Relaxed structures: R-3m PdCoO2(01-12) on P63/mmc Sm(0001)

4 cells of PdCoO2(01-12) on 6 of Sm(0001), with [01-1-1] along [1-100]; the film is strained by +2.5% and −3.3% in the plane and +0.3% along its normal. The learned potential PET-MAD placed the film on the substrate, for up to three pairs of terminations. DFT then relaxed up to 6 Å on each side of the interface, with the rest of the substrate held and the rest of the film rigid, and the same atoms of each slab alone.

The interface (20 Co, 40 O, 20 Pd and 24 Sm atoms), relaxed in r2SCAN+rVV10:
104
Lattice="0 6.2897 0 -10.894 0 0 0 0 34.56" pbc="T T F"
Sm -10.892 2.089 6.879
Sm -7.261 2.089 6.879
Sm -3.63 2.089 6.879
Sm -9.077 5.234 6.879
Sm -5.445 5.234 6.879
Sm -1.814 5.234 6.879
Sm -10.889 0.001 9.663
Sm -7.257 0.001 9.663
Sm -3.626 0.001 9.663
Sm -9.073 3.146 9.663
Sm -5.442 3.146 9.663
Sm -1.81 3.146 9.663
Sm -8.983 1.048 12.457
Sm -1.734 1.047 12.493
Sm -5.334 1.08 12.545
Sm -10.864 4.151 12.625
Sm -3.586 4.225 12.559
Sm -7.176 4.156 12.68
Sm -10.688 0.151 15.42
Sm -7.277 0.195 15.499
Sm -3.27 6.177 15.637
Sm -9.044 3.236 15.828
Sm -1.608 3.094 15.927
O -3.528 1.898 16.385
Sm -5.455 3.169 16.462
O -9.091 0.897 16.967
O -1.15 0.791 17.131
O -6.303 0.947 17.335
Co -10.575 1.953 17.709
Co -7.739 2.047 17.786
Pd -1.071 5.134 17.822
Pd -9.191 5.236 17.788
Co -2.513 1.802 18.042
Pd -3.831 5.095 18.016
Pd -6.509 5.284 18.02
Co -4.583 1.24 18.089
O -1.022 3.119 18.315
O -9.211 3.153 18.272
O -3.836 2.954 18.511
O -6.526 3.281 18.453
O -10.531 1.464 19.71
O -7.836 1.466 19.74
O -5.102 1.374 19.845
O -2.319 1.442 19.847
Co -6.468 2.645 20.246
Co -9.183 2.652 20.228
Co -3.743 2.601 20.34
Co -0.983 2.651 20.255
Pd -10.537 5.82 20.267
Pd -7.847 5.826 20.32
Pd -2.343 5.776 20.301
Pd -5.1 5.761 20.384
O -7.819 3.846 20.79
O -5.095 3.804 20.807
O -2.372 3.82 20.789
O -10.532 3.858 20.775
O -9.175 2.184 22.08
O -6.453 2.175 22.099
O -0.995 2.185 22.094
O -3.722 2.178 22.152
Pd -9.172 0.23 22.632
Pd -6.448 0.23 22.632
Pd -3.725 0.23 22.632
Pd -1.001 0.23 22.632
Co -10.535 3.374 22.631
Co -7.811 3.374 22.631
Co -5.088 3.374 22.631
Co -2.365 3.374 22.631
O -9.172 4.563 23.156
O -6.449 4.563 23.156
O -3.725 4.563 23.156
O -1.002 4.563 23.156
O -10.535 2.915 24.466
O -7.811 2.915 24.466
O -5.088 2.915 24.466
O -2.364 2.915 24.466
Pd -10.534 0.967 24.964
Pd -7.811 0.967 24.964
Pd -5.087 0.967 24.964
Pd -2.364 0.967 24.964
Co -9.173 4.103 24.996
Co -6.45 4.103 24.996
Co -3.726 4.103 24.996
Co -1.003 4.103 24.996
O -10.534 5.297 25.487
O -7.811 5.297 25.487
O -5.087 5.297 25.487
O -2.364 5.297 25.487
O -9.171 3.686 26.874
O -6.448 3.686 26.874
O -3.724 3.686 26.874
O -1.001 3.686 26.874
Pd -9.17 1.675 27.282
Pd -6.447 1.675 27.282
Pd -3.723 1.675 27.282
Pd -1 1.675 27.282
Co -10.533 4.967 27.294
Co -7.81 4.967 27.294
Co -5.086 4.967 27.294
Co -2.363 4.967 27.294
O -9.172 6.053 27.825
O -6.448 6.053 27.825
O -3.725 6.053 27.825
O -1.001 6.053 27.825

The strained slab of R-3m PdCoO2(01-12) alone (20 Co, 40 O and 20 Pd atoms), relaxed in r2SCAN+rVV10:
80
Lattice="0 6.2897 0 -10.894 0 0 0 0 24" pbc="T T F"
O -9.05 0.667 6.822
O -6.326 0.667 6.822
O -3.603 0.667 6.822
O -0.879 0.667 6.822
Co -10.412 1.76 7.343
Co -7.688 1.76 7.343
Co -4.965 1.76 7.343
Co -2.241 1.76 7.343
Pd -9.05 5.046 7.353
Pd -6.327 5.046 7.353
Pd -3.603 5.046 7.353
Pd -0.879 5.046 7.353
O -9.05 3.036 7.782
O -6.326 3.036 7.782
O -3.603 3.035 7.782
O -0.879 3.036 7.782
O -10.412 1.414 9.153
O -7.688 1.414 9.153
O -4.965 1.414 9.153
O -2.241 1.414 9.153
Co -9.05 2.614 9.636
Co -6.326 2.614 9.636
Co -3.603 2.614 9.636
Co -0.879 2.614 9.636
Pd -10.412 5.751 9.658
Pd -7.688 5.751 9.658
Pd -4.965 5.751 9.658
Pd -2.241 5.751 9.658
O -10.412 3.808 10.159
O -7.688 3.808 10.159
O -4.965 3.808 10.159
O -2.241 3.808 10.159
O -9.05 2.158 11.483
O -6.327 2.158 11.483
O -3.603 2.158 11.483
O -0.88 2.158 11.483
Pd -9.049 0.206 12
Pd -6.326 0.206 12
Pd -3.602 0.206 12
Pd -0.879 0.206 12
Co -10.412 3.35 11.999
Co -7.689 3.35 11.999
Co -4.965 3.35 11.999
Co -2.242 3.35 11.999
O -9.049 4.539 12.524
O -6.326 4.539 12.524
O -3.602 4.539 12.524
O -0.879 4.539 12.524
O -10.412 2.89 13.834
O -7.688 2.89 13.834
O -4.965 2.89 13.834
O -2.241 2.89 13.834
Pd -10.411 0.942 14.332
Pd -7.688 0.942 14.332
Pd -4.964 0.942 14.332
Pd -2.241 0.942 14.332
Co -9.05 4.079 14.364
Co -6.327 4.079 14.364
Co -3.603 4.079 14.364
Co -0.88 4.079 14.364
O -10.411 5.273 14.854
O -7.688 5.273 14.854
O -4.964 5.273 14.854
O -2.241 5.273 14.854
O -9.049 3.662 16.242
O -6.325 3.662 16.242
O -3.602 3.662 16.242
O -0.878 3.662 16.242
Pd -9.047 1.651 16.649
Pd -6.324 1.651 16.649
Pd -3.6 1.651 16.649
Pd -0.877 1.651 16.649
Co -10.41 4.943 16.662
Co -7.687 4.943 16.662
Co -4.963 4.943 16.662
Co -2.24 4.943 16.662
O -9.049 6.029 17.193
O -6.326 6.029 17.193
O -3.602 6.029 17.193
O -0.879 6.029 17.193
